Relaxed point defects in Ni3Si (Pm-3m)

Each is one defect in a periodic cell, named by the atoms that it adds and removes. Nearby atoms may have rearranged, and its site needn't be the most stable one. Unless it was free, the lattice is the bulk crystal's, which may come from another functional.

One interstitial C atom (CNi12Si4), relaxed in r2SCAN with the lattice free:
17
Lattice="-3.5287 -3.5287 -3.5287 -3.5287 -3.5287 3.5287 -3.5287 3.5287 3.5287" pbc="T T T"
Ni -5.29 -3.53 -1.757
Ni -3.581 -1.766 -1.757
Si -7.055 -3.53 0.008
Ni -5.29 -1.766 0.008
Si -7.055 -0.002 0.008
Si -3.526 -0.002 0.008
Ni -8.819 -3.53 1.772
Ni -5.29 -3.476 1.772
Ni -7.055 -1.766 1.772
Ni -3.526 -1.766 1.772
Ni -5.29 -0.056 1.772
C -5.29 1.763 1.772
Ni -3.471 1.763 1.772
Ni -8.819 -1.766 3.482
Ni -5.29 -1.766 3.536
Si -7.055 -0.002 3.536
Ni -5.29 1.763 3.591

One interstitial H atom (HNi48Si16), relaxed in r2SCAN with the lattice free:
65
Lattice="-6.9321 -6.9321 0 0 6.9321 -6.9321 0 -6.9321 -6.9321" pbc="T T T"
H -5.197 -5.19 -12.125
Ni -1.729 -3.455 -12.125
Ni 0 -1.726 -12.125
Si -6.928 -10.391 -10.394
Ni -5.197 -8.658 -10.39
Ni -5.197 -5.19 -10.365
Ni -1.729 -5.19 -10.39
Si -3.45 -3.444 -10.379
Ni -1.731 -1.724 -10.391
Si -0.011 -0.004 -10.379
Ni -5.197 -10.387 -8.661
Ni -6.93 -8.656 -8.659
Ni -3.463 -8.656 -8.659
Ni -5.197 -6.925 -8.658
Ni -1.731 -6.924 -8.659
Ni -3.461 -5.19 -8.658
Ni 0 -5.19 -8.661
Ni -5.197 -3.455 -8.658
Ni -1.731 -3.456 -8.659
Ni -3.463 -1.724 -8.659
Ni -1.731 0.008 -8.659
Ni 0 1.742 -8.658
Ni -5.197 -8.655 -6.928
Ni -1.731 -8.656 -6.927
Si -6.928 -6.921 -6.924
Si -3.465 -6.921 -6.924
Ni -5.197 -5.19 -6.926
Ni -1.732 -5.19 -6.928
Si -6.928 -3.459 -6.924
Si -3.465 -3.459 -6.924
Si -0.011 -3.444 -6.939
Ni -5.197 -1.726 -6.928
Ni -1.731 -1.724 -6.927
Si -3.45 -0.004 -6.939
Ni -1.729 1.742 -6.928
Ni -5.197 -10.362 -5.193
Ni -3.461 -8.655 -5.193
Ni -5.197 -6.923 -5.193
Ni -1.732 -6.925 -5.193
Ni -6.93 -5.19 -5.193
Ni -3.464 -5.19 -5.193
Ni -0.024 -5.19 -5.193
Ni -5.197 -3.457 -5.193
Ni -1.732 -3.455 -5.193
Ni -3.461 -1.726 -5.193
Ni 0 -1.723 -5.193
Ni -5.197 -0.018 -5.193
Ni -1.729 0.007 -5.193
Ni -3.437 1.742 -5.193
Ni -5.197 -8.655 -3.458
Si -6.928 -6.921 -3.462
Si -3.465 -6.921 -3.462
Ni -5.197 -5.19 -3.46
Ni -1.732 -5.19 -3.458
Si -3.465 -3.459 -3.462
Ni -1.731 -1.724 -3.459
Si -0.011 -3.444 -3.447
Si -3.45 -0.004 -3.447
Ni -6.93 -8.656 -1.727
Ni -5.197 -6.925 -1.728
Ni -3.461 -5.19 -1.728
Ni -1.731 -3.456 -1.727
Ni -5.197 -5.19 -0.021
Si -3.45 -3.444 -0.007
Si -0.011 -0.004 -0.007

One interstitial B atom (BNi48Si16), relaxed in r2SCAN with the lattice free:
65
Lattice="-6.9581 -6.9581 0 0 6.9581 -6.9581 0 -6.9581 -6.9581" pbc="T T T"
B -5.216 -5.219 -12.179
Si -3.44 -3.442 -10.403
Ni -1.737 -1.739 -10.437
Si -0.034 -0.037 -10.403
Ni -5.216 -5.219 -10.339
Ni -5.216 -6.968 -8.692
Ni -3.466 -5.219 -8.692
Ni -5.216 -3.469 -8.692
Ni -1.737 -3.476 -8.7
Ni -3.474 -1.739 -8.7
Ni 0 -1.739 -8.7
Ni -1.737 -0.003 -8.7
Ni -0.008 1.74 -8.692
Ni -5.216 -8.689 -6.971
Si -6.951 -6.953 -6.956
Si -3.482 -6.953 -6.956
Ni -5.216 -5.219 -6.962
Ni -1.746 -5.219 -6.971
Si -6.951 -3.484 -6.956
Si -3.482 -3.484 -6.956
Si -0.034 -3.442 -6.998
Ni -5.216 -1.748 -6.971
Ni -1.737 -1.739 -6.964
Si -3.44 -0.037 -6.998
Ni -1.728 1.74 -6.971
Ni -5.216 -10.336 -5.221
Ni -3.466 -8.689 -5.221
Ni -5.216 -6.959 -5.221
Ni -1.746 -6.968 -5.221
Ni -6.956 -5.219 -5.221
Ni -3.476 -5.219 -5.221
Ni -0.098 -5.219 -5.221
Ni -5.216 -3.478 -5.221
Ni -1.746 -3.469 -5.221
Ni -3.466 -1.748 -5.221
Ni -0.008 -1.731 -5.221
Ni -5.216 -0.101 -5.221
Ni -1.728 -0.01 -5.221
Ni -3.376 1.74 -5.221
Ni -1.728 3.489 -5.221
Ni -0.008 5.21 -5.221
Ni -5.216 -8.689 -3.472
Si -6.951 -6.953 -3.487
Si -3.482 -6.953 -3.487
Ni -5.216 -5.219 -3.481
Ni -1.746 -5.219 -3.472
Si -6.951 -3.484 -3.487
Si -3.482 -3.484 -3.487
Ni -5.216 -1.748 -3.472
Ni -1.737 -1.739 -3.479
Ni -1.728 1.74 -3.472
Si -0.034 -3.442 -3.445
Si -3.44 -0.037 -3.445
Ni -5.216 -6.968 -1.751
Ni -3.466 -5.219 -1.751
Ni -5.216 -3.469 -1.751
Ni -0.008 1.74 -1.751
Ni -1.737 -3.476 -1.742
Ni -3.474 -1.739 -1.742
Ni 0 -1.739 -1.742
Ni -1.737 -0.003 -1.742
Ni -5.216 -5.219 -0.104
Si -3.44 -3.442 -0.04
Ni -1.737 -1.739 -0.006
Si -0.034 -0.037 -0.04
